Relaxed structures: amorphous SiO2/HfO2 with an oxide layer of 50% Ac and 50% Al

Each slab has the added oxide between SiO2 below and HfO2 above. Learned potentials melted, quenched and relaxed it. DFT then relaxed only its middle, for up to 12 steps.

A slab (Ac4Al4Hf24O108Si24), relaxed in r2SCAN:
164
Lattice="10.5 0 0 0 10.5 0 0 0 30" pbc="T T F"
O 4.485 0.013 5.132
O 4.401 7.62 5.195
O 4.502 2.638 5.679
Si 3.951 9.093 5.731
O 2.312 8.982 5.772
O 3.802 5.15 5.874
Si 5.057 1.201 6.129
O 6.688 1.162 6.294
O 2.048 3.235 6.507
Si 3.596 3.694 6.523
Si 4.222 6.594 6.476
O 0.42 6.954 6.909
Si 1.615 8.083 6.982
O 10.227 4.294 7.132
O 8.996 0.065 7.181
O 5.656 6.439 7.218
O 4.698 9.013 7.195
O 8.428 6.353 7.408
O 2.917 7.122 7.39
Si 7.608 0.792 7.61
O 4.47 0.941 7.647
Si 0.862 3.185 7.607
Si 9.959 5.845 7.648
O 0.477 1.61 7.79
O 0.916 9.347 7.783
Si 10.395 0.1 8.044
O 4.059 3.789 8.07
Si 6.963 6.134 8.11
Si 5.059 10.08 8.343
O 6.933 4.547 8.401
O 8.03 2.126 8.482
O 6.671 10.283 8.509
O 1.39 3.783 9.034
O 10.209 5.79 9.248
Si 7.169 3.239 9.34
O 6.956 6.981 9.519
O 10.108 0.081 9.643
Si 4.278 3.336 9.605
O 4.48 9.407 9.633
O 5.713 2.614 9.68
Si 0.921 5.015 9.961
O 2.092 6.123 10.148
O 3.283 2.194 10.235
O 4.313 4.771 10.445
O 9.125 8.31 10.363
O 7.745 3.644 10.793
Si 7.924 7.318 10.799
Si 9.265 9.885 10.826
O 7.817 0.034 11.046
Si 3.406 5.965 11.079
Si 4.083 9.138 11.156
O 3.863 7.508 11.342
O 2.743 10.09 11.273
O 0.632 4.441 11.437
Si 2.832 1.235 11.468
O 8.541 5.985 11.451
O 1.304 1.587 11.904
Si 7.801 4.659 12.079
O 7.17 8.011 12.088
O 5.15 9.759 12.137
Al 6.848 9.799 12.293
O 9.97 9.889 12.316
O 2.892 5.326 12.525
O 3.714 1.56 12.775
Si 1.351 4.791 12.843
O 6.444 5.264 12.824
O 8.645 4.088 13.271
Si 0.939 1.916 13.434
Al 9.154 0.222 13.728
O 9.875 1.824 13.686
O 0.544 5.788 13.746
Ac 0.863 8.162 13.683
O 1.471 3.44 13.764
O 7.497 10.29 13.812
Hf 7.164 6.985 14.089
O 5.216 7.407 14.084
Al 3.418 0.68 14.248
O 3.293 9.42 14.151
O 9.034 7.55 14.389
O 1.677 1.043 14.639
Ac 4.833 4.538 14.777
O 2.894 6.933 14.915
Si 4.01 8.126 14.85
O 10.064 9.991 15.065
Ac 9.647 4.05 15.312
O 4.198 1.732 15.366
O 7.058 5.454 15.527
O 7.077 7.983 15.987
O 0.608 7.722 16.058
Hf 9.138 8.527 16.221
O 4.336 8.569 16.346
O 9.435 1.766 16.451
O 5.892 3.197 16.623
Hf 0.563 0.749 16.682
Si 4.935 1.905 16.788
Hf 2.139 6.663 16.839
O 3.92 5.326 17.009
O 0.967 5.129 17.122
O 5.736 0.592 17.207
Hf 5.93 9.053 17.446
Hf 7.362 5.911 17.519
O 8.754 4.434 17.58
O 10.325 9.688 17.637
O 8.901 7.197 17.821
O 0.939 2.468 17.877
O 3.879 2.468 17.923
O 7.849 9.629 17.851
O 2.194 0.255 18.164
Ac 7.898 1.782 18.452
O 6.107 7.271 18.54
O 2.541 7.679 18.459
Hf 4.567 4.349 18.649
Hf 10.452 4.456 18.754
O 6.428 4.694 18.874
O 4.705 9.36 19.143
Hf 2.315 2.003 19.239
Hf 9.284 8.833 19.201
Hf 2.451 9.284 19.529
O 5.949 1.706 19.936
O 9.402 3.063 19.892
O 10.207 5.965 19.937
O 3.879 5.67 20.04
O 1.443 3.825 20.103
O 8.926 0.002 20.191
O 0.605 8.945 20.227
Hf 4.978 7.444 20.272
Al 5.409 0.043 20.447
O 3.864 3.145 20.451
O 1.193 1.234 20.74
O 3.606 0.419 20.782
O 8.838 7.97 21.056
O 6.166 8.993 21.065
O 3.28 8.205 21.229
Hf 10.463 2.793 21.539
Hf 2.749 4.599 21.594
Hf 5.388 2.652 21.827
Hf 10.104 6.386 21.891
O 5.897 6.614 21.879
Hf 9.974 9.818 21.903
O 6.17 0.745 22.056
O 1.625 6.115 22.201
Hf 2.529 1.024 22.436
O 9.719 4.449 22.482
Hf 7.391 8.067 22.517
O 9.677 1.281 22.579
O 1.777 2.952 22.608
O 4.411 4.576 22.71
O 1.244 10.079 22.74
O 7.199 3.156 22.774
O 0.157 7.99 22.988
Hf 2.248 8.148 22.991
O 8.333 9.747 23.135
O 8.455 6.489 23.224
O 4.245 1.767 23.26
Hf 7.967 1.405 23.694
Hf 5.052 6.289 23.733
O 3.365 9.881 23.692
Hf 5.285 10.332 23.673
O 5.85 8.36 23.844
Hf 8.091 4.532 23.909
O 3.298 7.021 24.235
O 6.437 5.291 24.707
O 8.69 2.876 24.813
O 6.525 0.713 24.864

A slab (Ac4Al4Hf24O108Si24), relaxed in r2SCAN:
164
Lattice="10.5 0 0 0 10.5 0 0 0 29" pbc="T T F"
O 0.985 2.749 5.172
O 1.237 5.369 5.298
O 4.037 5.784 5.37
O 2.121 0.061 5.546
O 10.129 0.573 5.546
O 2.299 7.861 5.524
O 9.185 4.072 5.754
Si 2.515 6.272 5.846
Si 1.067 1.28 5.881
O 7.373 2.01 5.934
Si 0.334 4.105 5.869
O 6.572 4.59 5.857
O 6.233 7.219 5.918
O 8.583 8.67 5.851
Si 5.492 5.781 6.184
Si 7.741 3.559 6.385
Si 1.964 9.177 6.421
O 6.373 9.893 6.391
Si 7.108 8.425 6.55
Si 9.562 9.841 6.459
Si 7.122 0.737 6.949
O 0.416 9.106 6.971
O 1.441 1.63 7.45
O 8.574 0.166 7.476
O 0.587 4.054 7.47
O 2.531 6.176 7.464
O 5.068 5.57 7.744
O 2.905 9.26 7.747
O 7.752 3.458 8.041
O 3.155 3.699 8.014
O 7.347 8.009 8.11
O 6.284 1.317 8.205
Si 1.657 3.068 8.186
Si 3.575 5.255 8.298
Si 2.466 9.476 9.267
O 1.549 0.239 9.643
Si 8.081 3.38 9.627
Si 7.878 8.474 9.562
O 9.485 8.801 9.569
O 1.621 8.188 9.749
O 1.481 2.769 9.808
O 9.067 4.649 9.872
O 3.608 5.41 9.893
O 8.421 1.88 10.127
O 3.845 9.7 10.07
Ac 5.655 1.164 10.314
O 6.995 9.56 10.358
O 7.778 7.093 10.461
Si 0.176 8.163 10.501
Si 1.448 1.417 10.738
O 6.934 3.761 10.84
Si 8.888 5.95 10.818
O 10.333 6.604 10.752
Si 3.765 6.044 11.359
O 4.657 7.402 11.357
O 0.151 1.165 11.642
Al 3.917 8.929 11.622
O 2.689 1.211 11.827
Al 8.792 1.462 11.879
O 2.264 6.379 11.907
O 0.243 8.821 11.94
Si 7.74 4.007 12.33
O 8.321 5.534 12.304
O 6.941 1.413 12.487
O 9.004 3.07 12.524
O 4.428 5.073 12.49
O 4.791 10.214 12.494
O 2.654 8.82 12.767
O 8.86 10.435 12.825
Ac 7.078 8.851 12.855
Al 0.09 10.267 12.886
O 4.612 2.257 13
Si 3.732 0.888 13.066
Si 2.132 7.364 13.194
Si 6.124 2.22 13.648
O 6.733 3.76 13.602
O 6.043 6.724 13.824
Si 4.731 5.789 13.939
O 3.369 6.724 14.225
O 0.797 0.26 14.319
O 0.967 7.255 14.251
O 3.44 0.522 14.621
O 5.972 1.596 15.118
O 6.602 9.13 15.168
O 4.89 4.948 15.299
Al 1.85 0.799 15.527
Ac 7.186 6.199 15.874
O 2.005 2.464 16.049
Hf 2.043 6.745 15.965
Hf 5.218 10.269 15.99
O 1.183 5.06 16.187
O 3.941 8.756 16.373
O 0.867 8.008 16.838
O 1.366 0.166 17.103
Ac 4.454 3.26 17.123
Hf 0.792 3.442 17.257
O 4.023 0.834 17.559
O 6.681 4.646 17.566
O 8.863 7.093 17.573
O 3.159 6.57 17.74
O 9.646 2.054 17.849
Si 0.991 9.26 17.781
O 6.165 9.753 17.762
O 6.489 2.031 17.936
O 9.648 4.573 17.92
O 6.13 7.256 17.98
Hf 4.279 8.338 18.301
Hf 8.026 3.28 18.382
Hf 7.808 8.584 18.378
O 10.017 9.464 18.517
O 2.121 3.895 18.599
O 2.241 9.13 18.858
Hf 2.933 0.6 19.337
O 4.595 4.56 19.298
Hf 9.524 6.046 19.262
Hf 6.069 0.68 19.378
Hf 9.663 0.765 19.437
Hf 6.149 5.73 19.43
Hf 2.797 5.6 19.471
O 7.871 10.102 19.637
O 4.523 9.799 19.716
O 1.044 1.429 19.832
O 7.933 4.731 19.806
O 0.923 6.527 19.75
O 7.941 7.31 19.934
O 4.43 1.868 19.951
O 8.047 2.015 19.968
O 4.418 7.022 19.953
O 2.71 0.659 21.574
O 6.219 0.662 21.571
O 9.72 0.662 21.567
O 2.708 5.911 21.575
O 6.217 5.915 21.571
O 9.715 5.915 21.578
O 2.713 3.183 21.773
O 6.216 3.187 21.764
O 9.714 3.189 21.765
O 2.723 8.436 21.77
O 6.222 8.439 21.762
O 9.725 8.437 21.77
Hf 0.962 2.069 22.056
Hf 4.465 2.071 22.059
Hf 7.967 2.071 22.052
Hf 0.972 7.319 22.064
Hf 4.472 7.322 22.057
Hf 7.972 7.322 22.058
Hf 2.714 4.654 23.159
Hf 6.217 4.656 23.153
Hf 9.714 4.655 23.159
Hf 2.723 9.904 23.159
Hf 6.225 9.904 23.154
Hf 9.725 9.907 23.154
O 0.966 0.693 23.528
O 4.468 0.695 23.527
O 7.976 0.695 23.522
O 0.966 5.944 23.535
O 4.464 5.946 23.525
O 7.963 5.947 23.531
O 0.96 3.502 23.585
O 4.468 3.506 23.584
O 7.964 3.505 23.581
O 0.977 8.752 23.591
O 4.478 8.754 23.585
O 7.971 8.755 23.583

A slab (Ac4Al4Hf24O108Si24), relaxed in r2SCAN:
164
Lattice="10.5 0 0 0 10.5 0 0 0 29" pbc="T T F"
O 5.09 1.649 5.141
O 3.092 10.142 5.123
O 2.459 2.173 5.156
O 7.808 2.2 5.405
O 2.63 7.328 5.43
Si 3.602 1.123 5.626
O 10.441 2.784 5.72
O 6.095 4.151 5.667
O 2.141 4.635 5.814
O 9.418 0.23 5.884
Si 6.279 2.517 5.857
O 0.182 6.115 5.876
Si 3.26 8.761 5.973
Si 1.507 3.139 6.053
Si 9.194 1.832 6.182
Si 1.749 6.162 6.206
O 4.846 8.746 6.197
O 8.343 5.433 6.313
O 9.32 8.074 6.44
O 6.265 6.781 6.613
Si 6.777 5.261 6.657
O 7.219 9.412 6.735
Si 9.443 6.507 6.812
Si 8.832 9.543 6.836
Si 6.088 8.315 7.103
O 3.617 1.126 7.257
O 6.202 2.205 7.456
O 2.619 8.9 7.451
O 1.699 2.822 7.648
O 8.988 1.961 7.807
O 1.749 6.509 7.814
O 6.53 4.688 8.157
Si 3.077 2.262 8.284
O 9.324 9.931 8.335
O 4.138 3.494 8.384
O 9.465 6.393 8.443
Si 5.746 3.326 8.534
Si 2.61 7.685 8.525
O 5.972 8.357 8.736
O 3.969 6.852 8.839
Si 9.238 0.904 9.023
O 2.933 1.539 9.688
O 1.876 8.45 9.714
O 0.071 1.413 9.78
O 10.358 4.05 9.873
Si 9.922 5.638 9.907
Si 5.008 7.607 9.881
O 6.048 2.868 10.037
O 8.125 0.75 10.219
O 0.796 6.304 10.541
Si 0.069 2.719 10.765
O 5.903 6.777 10.84
O 4.324 8.818 10.822
O 8.725 5.958 10.866
Si 1.074 7.834 10.962
Ac 7.892 8.105 11.018
Si 2.79 1.638 11.275
O 10.281 8.665 11.346
O 1.485 2.582 11.597
Si 5.676 2.809 11.597
O 2.609 0.134 11.839
Si 8.226 1.277 11.802
O 9.306 2.514 11.782
O 4.149 2.29 11.893
Si 3.358 9.185 12.086
O 6.716 1.734 12.244
O 2.121 8.087 12.222
O 5.904 4.232 12.296
O 8.614 0.113 12.804
O 8.352 7.833 13.311
O 4.011 9.276 13.559
Si 5.463 4.618 13.803
Ac 10.402 9.277 13.778
O 3.94 5.017 13.944
O 6.573 5.607 14.56
O 5.709 3.244 14.756
O 1.944 0.254 14.955
Hf 8.132 7.023 15.023
O 10.22 6.96 15.05
Al 3.059 9.385 15.059
Ac 2.793 3.686 15.487
O 1.853 8.181 15.477
Ac 6.123 0.682 15.608
O 7.786 8.717 15.964
Si 0.956 7.002 16.155
O 0.446 2.279 16.271
Hf 6.788 4.237 16.264
O 4.263 9.557 16.303
O 10.081 10.01 16.282
Al 0.957 0.614 16.355
O 7.923 2.502 16.381
O 8.41 5.477 16.39
O 1.97 5.756 16.484
O 4.138 1.919 16.666
O 4.911 4.89 16.969
Al 9.494 2.42 17.292
O 0.092 7.179 17.573
Hf 8.746 9.453 17.68
O 7.076 0.158 17.827
O 1.833 0.438 17.937
Al 3.947 9.02 17.944
O 7.305 4.273 18.226
Hf 3.668 5.915 18.19
O 5.08 7.682 18.233
O 2.638 7.798 18.201
O 2.668 3.846 18.255
O 10.019 3.819 18.327
O 9.638 1.017 18.447
Hf 3.357 1.808 18.431
Hf 8.881 5.664 18.417
O 7.984 7.519 18.381
O 4.395 10.449 18.936
O 10.081 9.11 19.301
O 4.933 2.373 19.52
Hf 1.014 7.597 19.483
Hf 0.655 0.319 19.642
Hf 6.244 0.604 19.625
Hf 1.086 4.157 19.573
Hf 6.421 7.39 19.642
O 4.995 5.62 19.698
Hf 6.145 3.955 19.758
O 10.334 5.864 19.801
O 1.791 2.18 20.039
O 2.293 5.818 19.957
O 7.362 2.239 20.188
O 7.544 5.712 20.18
O 1.967 9.315 20.2
O 7.059 9.286 20.16
O 0.922 0.519 21.774
O 6.171 0.514 21.786
O 0.917 4.015 21.774
O 6.167 4.009 21.788
O 0.919 7.517 21.776
O 6.168 7.505 21.787
O 3.451 0.514 21.97
O 8.699 0.512 21.98
O 3.447 4.018 21.972
O 8.694 4.009 21.988
O 3.448 7.516 21.972
O 8.697 7.511 21.983
Hf 2.333 2.265 22.253
Hf 7.582 2.259 22.274
Hf 2.332 5.766 22.256
Hf 7.582 5.76 22.274
Hf 2.334 9.266 22.256
Hf 7.586 9.261 22.27
Hf 4.917 0.512 23.367
Hf 10.175 0.513 23.365
Hf 4.915 4.013 23.368
Hf 10.174 4.01 23.366
Hf 4.916 7.513 23.368
Hf 10.172 7.512 23.366
O 0.97 2.265 23.732
O 6.212 2.26 23.747
O 0.968 5.763 23.733
O 6.213 5.758 23.747
O 0.968 9.268 23.731
O 6.212 9.262 23.737
O 3.77 2.265 23.783
O 9.027 2.259 23.799
O 3.77 5.767 23.787
O 9.028 5.763 23.796
O 3.769 9.264 23.79
O 9.026 9.264 23.796

A slab (Ac4Al4Hf24O108Si24), relaxed in r2SCAN:
164
Lattice="10.5 0 0 0 10.5 0 0 0 29" pbc="T T F"
O 4.387 8.602 5.131
O 2.157 7.042 5.271
O 7.006 9.18 5.296
O 1.742 9.541 5.349
O 4.971 0.527 5.541
O 9.665 8.575 5.558
Si 2.89 8.423 5.706
Si 5.517 9.542 5.848
O 5.868 2.868 5.986
O 2.182 4.626 6.011
O 10.315 5.756 5.951
O 10.125 0.453 6.079
O 7.888 6.806 6.055
Si 8.16 8.385 6.13
O 8.047 4.34 6.155
Si 1.388 6 6.248
Si 0.329 9.527 6.168
O 3.144 2.26 6.294
Si 4.702 1.822 6.452
O 0.4 2.81 6.469
Si 8.85 5.644 6.619
Si 1.938 3.24 6.773
Si 7.188 3.207 6.877
O 8.286 2.009 7.033
Si 9.874 1.693 7.05
O 3.113 8.473 7.323
O 5.635 9.435 7.461
O 8.072 8.752 7.724
O 0.643 9.047 7.706
O 1.496 6.551 7.78
O 4.987 1.571 8.045
O 8.966 5.626 8.243
Si 1.843 8.073 8.248
O 6.578 3.609 8.347
O 1.97 3.516 8.358
O 10.328 1.296 8.535
Si 6.776 9.222 8.588
Si 5.326 2.783 9.107
O 4.442 4.277 9.243
O 7.066 0.029 9.434
Si 3.015 3.529 9.593
O 6.092 8.108 9.567
Si 8.707 5.903 9.814
O 2.052 8.394 9.816
Si 10.244 1.213 10.147
O 3.795 2.207 10.083
O 7.115 5.514 10.238
O 8.431 7.476 10.339
O 6.266 2.331 10.439
Si 6.833 7.117 10.616
O 0.264 10.241 10.621
Si 7.227 1.024 10.668
O 8.761 1.479 10.702
O 0.532 2.474 10.81
O 9.845 5.382 10.789
O 2.417 4.236 10.952
Si 1.248 9.028 11.107
Si 1.329 3.404 11.871
O 0.679 7.759 11.905
Ac 5.197 4.073 12.044
O 6.039 7.132 11.989
O 2.36 9.92 12.043
O 6.826 0.372 12.081
Al 10.419 6.177 12.25
O 2.112 2.248 12.748
O 0.728 4.576 12.827
Ac 4.93 8.965 13.025
Si 2.02 0.659 13.116
O 5.009 1.934 13.343
O 7.174 3.262 13.331
Al 6.8 1.509 13.478
O 0.475 0.356 13.566
O 9.532 6.456 13.758
O 3.083 0.411 14.331
O 8.33 0.991 14.323
O 5.338 5.059 14.28
O 4.02 7.362 14.35
Si 9.906 0.898 14.697
O 6.043 0.043 14.757
Al 6.68 4.054 14.841
O 7.566 8.101 14.858
Al 4.686 1.314 14.96
Si 8.471 6.721 14.971
O 2.992 4.981 15.246
Si 4.254 5.974 15.151
O 7.812 5.28 15.318
O 0.139 2.113 15.441
Ac 0.713 4.897 15.536
O 5.965 2.638 15.728
O 9.707 10.128 15.748
Hf 7.688 9.908 15.819
O 9.363 6.975 16.327
O 1.604 6.928 16.543
Ac 1.778 0.307 16.605
O 4.207 0.949 16.628
O 5.029 6.373 16.581
O 7.575 0.785 17.518
Hf 5.528 2.104 17.688
O 7.272 8.757 17.694
O 10.385 3.764 17.837
O 4.047 3.34 17.895
O 0.094 1.055 18.147
O 7.237 3.366 18.061
O 0.365 8.883 18.074
Hf 5.653 7.266 18.194
Hf 9.131 7.554 18.192
O 3.784 8.34 18.188
Hf 9.013 2.228 18.334
Hf 1.878 7.37 18.327
O 7.575 6.331 18.681
O 2.301 0.366 19.035
O 2.311 5.572 19.078
O 10.472 6.431 19.092
O 5.437 0.561 19.183
O 5.242 5.732 19.395
Hf 7.268 10.079 19.448
Hf 0.473 4.541 19.541
Hf 3.752 4.261 19.554
Hf 7.07 4.605 19.605
Hf 3.825 9.791 19.621
Hf 0.301 10.181 19.598
O 8.818 0.855 19.866
O 8.969 8.78 19.929
O 9.016 3.613 20.016
O 5.698 8.603 19.994
O 1.996 3.29 20.119
O 5.56 3.284 20.11
O 1.998 8.641 20.143
O 0.275 4.572 21.715
O 3.775 4.573 21.717
O 7.277 4.57 21.716
O 0.283 9.823 21.711
O 3.782 9.818 21.712
O 7.277 9.822 21.714
O 0.276 2.047 21.909
O 3.779 2.045 21.903
O 7.274 2.044 21.907
O 0.273 7.296 21.91
O 3.776 7.293 21.913
O 7.28 7.292 21.904
Hf 2.027 3.162 22.195
Hf 5.525 3.164 22.198
Hf 9.024 3.162 22.198
Hf 2.026 8.409 22.195
Hf 5.529 8.41 22.196
Hf 9.026 8.412 22.195
Hf 0.278 0.575 23.296
Hf 3.779 0.574 23.294
Hf 7.275 0.577 23.298
Hf 0.271 5.824 23.301
Hf 3.773 5.824 23.302
Hf 7.276 5.826 23.299
O 2.03 1.72 23.719
O 5.524 1.725 23.725
O 9.024 1.725 23.725
O 2.024 4.528 23.671
O 5.523 4.532 23.672
O 9.024 4.532 23.671
O 2.02 6.971 23.725
O 5.529 6.973 23.723
O 9.022 6.976 23.73
O 2.031 9.779 23.666
O 5.53 9.781 23.669
O 9.03 9.785 23.663

A slab (Ac4Al4Hf24O108Si24), relaxed in r2SCAN:
164
Lattice="10.5 0 0 0 10.5 0 0 0 29" pbc="T T F"
O 1.002 2.716 5.219
O 2.278 7.878 5.241
O 2.104 0.169 5.282
O 9.487 4.816 5.337
O 1.642 5.239 5.348
O 3.65 2.209 5.484
O 10.461 9.365 5.544
Si 2.14 1.703 5.834
Si 0.465 4.179 5.761
Si 1.547 9.244 5.823
O 4.192 6.049 5.926
Si 2.596 6.413 5.946
O 9.032 7.354 5.927
O 7.857 9.764 5.89
O 6.905 5.936 5.985
O 5.622 3.816 6.083
Si 8.516 5.862 6.198
O 6.033 1.217 6.256
Si 4.952 2.414 6.432
Si 9.152 8.893 6.355
Si 5.515 5.344 6.599
Si 6.982 0.121 6.958
O 0.287 3.91 7.352
O 1.738 9.137 7.426
O 2.01 1.713 7.47
O 2.138 6.531 7.501
O 8.753 5.523 7.762
O 6.092 9.52 7.788
O 8.085 0.843 7.942
O 4.447 2.524 7.983
O 9.304 9.105 7.991
O 5.449 5.414 8.235
Si 2.284 7.912 8.323
O 3.814 0.083 8.35
Si 3.244 1.565 8.512
Si 9.769 4.477 8.452
O 3.886 8.082 8.572
Si 4.805 9.402 8.759
Si 8.943 10.352 8.932
O 8.697 3.687 9.411
O 0.421 5.043 9.483
O 10.301 0.359 9.696
O 1.617 7.433 9.682
Si 4.903 5.341 9.796
O 3.193 5.133 9.885
O 2.927 1.865 10.056
Si 1.679 5.817 10.117
O 7.972 9.948 10.168
O 5.26 9.578 10.278
O 6.041 4.268 10.368
Si 7.556 3.595 10.638
O 7.334 1.959 10.681
O 4.99 6.72 10.669
Si 0.128 0.033 11.278
Si 7.751 0.563 11.336
O 0.614 9.014 11.492
Si 2.837 1.481 11.629
O 1.174 6.131 11.645
O 1.265 1.043 11.845
Si 5.185 9.883 11.854
O 3.844 0.276 12.065
O 9.248 0.557 12.086
O 8.165 4.008 12.059
Si 4.466 7.114 12.19
Si 1.319 7.669 12.208
O 6.556 0.127 12.321
O 2.948 7.818 12.276
O 3.137 2.768 12.538
O 5.289 8.481 12.658
O 4.777 5.895 13.115
Ac 9.816 3.014 13.631
O 0.614 7.738 13.654
Si 3.231 2.815 14.197
O 0.156 5.053 14.26
Al 9.967 6.655 14.53
O 8.243 6.793 14.564
O 2.135 1.728 14.682
O 4.743 2.472 14.706
O 2.867 4.285 14.733
Ac 6.281 4.994 14.699
O 8.02 3.178 15.136
O 6.898 0.594 15.329
O 4.393 10.046 15.443
Ac 6.731 8.648 15.465
Ac 2.24 8.98 15.57
Al 5.18 1.043 15.687
Hf 1.419 4.958 15.947
O 5.249 6.788 15.861
O 0.575 0.15 16.133
O 0.455 3.205 16.135
O 0.37 6.788 16.069
Al 7.542 1.927 16.217
Al 1.475 1.699 16.373
O 5.937 2 17.171
O 3.065 1.983 17.292
O 8.634 1.645 17.534
O 3.27 4.98 17.476
O 3.207 8.06 17.459
O 8.738 8.626 17.514
O 5.902 4.924 17.723
O 8.765 5.107 17.733
O 6.033 8.431 17.751
O 0.734 5.075 17.887
Hf 4.753 6.827 17.863
O 0.752 8.622 17.894
Hf 4.516 3.372 18.035
Hf 10.057 10.282 18.034
O 0.654 1.637 18.066
Hf 9.954 6.904 18.076
Hf 9.908 3.39 18.212
Hf 7.313 5.12 19.244
O 3.197 10.299 19.239
Hf 7.185 1.493 19.313
Hf 2.248 8.543 19.286
Hf 7.29 8.653 19.258
Hf 2.2 1.456 19.372
Hf 2.136 5.111 19.377
O 8.502 10.385 19.378
O 8.376 3.284 19.511
O 3.311 6.738 19.547
O 8.451 6.903 19.455
O 3.225 3.314 19.57
O 5.843 3.176 19.66
O 5.955 6.749 19.687
O 0.705 6.802 19.728
O 0.642 3.449 19.806
O 0.701 10.32 19.772
O 6.036 10.39 19.76
O 1.845 1.572 21.41
O 7.092 1.568 21.398
O 1.849 5.07 21.417
O 7.095 5.075 21.401
O 1.846 8.565 21.41
O 7.094 8.567 21.405
O 4.566 1.561 21.598
O 9.821 1.571 21.6
O 4.571 5.064 21.607
O 9.822 5.067 21.604
O 4.569 8.561 21.604
O 9.82 8.569 21.598
Hf 0.439 3.319 21.898
Hf 5.682 3.313 21.882
Hf 0.44 6.818 21.895
Hf 5.688 6.814 21.892
Hf 0.437 10.318 21.89
Hf 5.683 10.313 21.887
Hf 3.101 1.56 22.995
Hf 8.348 1.567 22.984
Hf 3.104 5.061 23
Hf 8.349 5.067 22.987
Hf 3.101 8.559 22.995
Hf 8.352 8.568 22.987
O 7.057 3.32 23.349
O 1.81 3.312 23.373
O 4.253 3.307 23.417
O 9.497 3.316 23.419
O 1.809 6.82 23.372
O 4.253 6.809 23.422
O 7.059 6.819 23.366
O 9.499 6.82 23.413
O 1.81 10.317 23.361
O 4.252 10.31 23.42
O 7.057 10.323 23.356
O 9.498 10.318 23.413

A slab (Ac4Al4Hf24O108Si24), relaxed in r2SCAN:
164
Lattice="10.5 0 0 0 10.5 0 0 0 29" pbc="T T F"
O 3.56 4.599 5.151
O 1.228 3.155 5.354
O 6.222 5.467 5.405
O 5.62 2.829 5.477
O 1.014 5.761 5.504
O 0.452 0.403 5.748
Si 5.069 4.354 5.797
Si 2.032 4.522 5.803
O 8.871 6.285 5.819
O 6.392 0.08 5.862
O 6.923 8.059 5.926
O 0.21 8.219 6.008
Si 7.275 6.494 6.16
Si 0.953 1.858 6.315
Si 10.4 6.647 6.305
Si 6.131 1.59 6.429
Si 7.186 9.444 6.741
Si 10.399 9.663 6.681
O 2.431 1.623 6.924
O 8.786 9.761 6.851
O 7.603 1.926 6.988
O 10.278 2.245 7.369
O 4.848 4.446 7.404
O 2.263 4.556 7.415
O 5.017 1.381 7.582
O 8.531 4.134 7.744
O 7.056 6.276 7.751
Si 8.781 2.547 7.876
O 0.083 6.417 7.915
Si 3.51 1.493 8.116
O 0.661 9.747 8.127
O 6.623 9.384 8.276
Si 3.548 4.322 8.373
Si 7.683 5.137 8.682
O 3.064 0.186 8.925
O 3.448 2.837 9.021
O 8.718 2.116 9.386
Si 1.659 10.019 9.378
O 3.662 5.428 9.518
Si 10.348 6.383 9.513
O 8.796 5.838 9.628
O 6.78 4.394 9.784
Si 6.762 9.326 9.89
O 2.01 8.63 10.138
O 0.898 5.384 10.157
O 7.242 7.835 10.312
O 0.937 0.51 10.399
O 7.789 10.458 10.48
O 9.914 7.521 10.629
O 5.399 9.738 10.626
Si 8.215 1.492 10.747
O 0.979 3.009 11.1
Si 3.844 5.598 11.121
Si 8.377 6.978 11.143
O 7.172 2.54 11.464
Si 6.724 4.327 11.523
O 3.751 7.182 11.455
Si 0.58 1.539 11.588
Si 1.127 4.554 11.558
O 5.213 4.956 11.612
Si 2.706 8.409 11.598
O 9.462 1.374 11.742
O 7.845 5.525 11.839
O 2.683 4.821 11.937
O 3.406 9.772 12.135
Si 5.012 10.041 12.196
O 8.328 7.725 12.637
O 0.161 4.954 12.74
O 1.582 8.077 12.716
O 5.395 0.992 12.762
O 1.064 1.113 13.031
O 5.645 8.899 13.141
O 6.596 3.853 13.265
Al 6.684 2.029 13.35
Al 6.849 7.751 13.623
Ac 9.547 9.695 13.742
O 8.065 1.067 13.948
O 5.992 6.371 14.275
Si 1.598 8.172 14.362
Ac 9.362 5.524 14.545
O 0.168 7.534 14.768
O 1.574 9.684 14.848
Hf 5.621 4.58 15.029
O 2.85 7.375 15.008
O 7.53 8.551 15.026
Ac 2.038 1.502 15.142
O 4.092 3.132 15.174
O 6.53 2.426 15.26
O 9.659 3.247 15.285
O 4.229 0.383 15.653
Hf 8.51 1.878 15.787
O 9.852 0.299 16
Al 5.022 1.866 15.991
Ac 5.279 8.765 15.975
Al 2.444 6.136 16.125
O 0.959 5.23 16.329
O 7.075 4.908 16.41
O 4.043 5.434 16.375
O 1.519 1.363 17.736
O 5.406 2.05 17.651
O 8.908 1.773 17.828
O 2.281 6.796 17.882
Hf 10.27 0.183 17.963
O 9.218 6.399 18.044
O 5.547 6.914 18.015
O 6.087 9.503 18.116
Hf 0.589 5.413 18.286
Hf 7.237 5.622 18.254
Hf 4.018 5.495 18.413
O 2.503 4.21 18.675
O 0.658 9.003 18.789
O 8.755 9.618 18.808
O 5.516 4.436 19.054
O 0.168 3.737 19.212
O 7.947 4.195 19.346
Hf 1.899 2.404 19.373
Hf 5.581 2.455 19.477
Hf 9.264 7.932 19.5
Hf 5.543 8.358 19.472
O 3.727 9.24 19.474
Hf 8.987 2.612 19.617
Hf 2.224 8.079 19.576
O 7.377 7.088 19.912
O 0.202 1.296 20.005
O 3.755 1.757 20.013
O 0.473 6.683 20.012
O 7.268 1.539 20.095
O 3.798 6.676 20.063
O 2.064 2.713 21.693
O 5.567 2.716 21.69
O 9.058 2.719 21.694
O 2.08 7.962 21.686
O 5.574 7.965 21.686
O 9.066 7.967 21.693
O 2.069 0.187 21.882
O 5.573 0.19 21.881
O 9.071 0.189 21.884
O 2.073 5.435 21.886
O 5.573 5.437 21.888
O 9.073 5.44 21.896
Hf 0.32 1.302 22.175
Hf 3.821 1.304 22.171
Hf 7.321 1.308 22.173
Hf 0.325 6.55 22.176
Hf 3.824 6.553 22.172
Hf 7.321 6.556 22.178
Hf 2.071 3.966 23.278
Hf 5.569 3.967 23.278
Hf 9.068 3.967 23.283
Hf 2.075 9.215 23.271
Hf 5.574 9.218 23.27
Hf 9.072 9.219 23.276
O 0.315 2.671 23.649
O 3.82 2.673 23.645
O 0.33 7.921 23.643
O 3.828 7.923 23.644
O 7.314 2.674 23.651
O 0.325 5.112 23.708
O 3.819 5.116 23.704
O 7.319 5.117 23.708
O 7.318 7.926 23.65
O 0.323 10.362 23.701
O 3.822 10.366 23.696
O 7.324 10.368 23.698
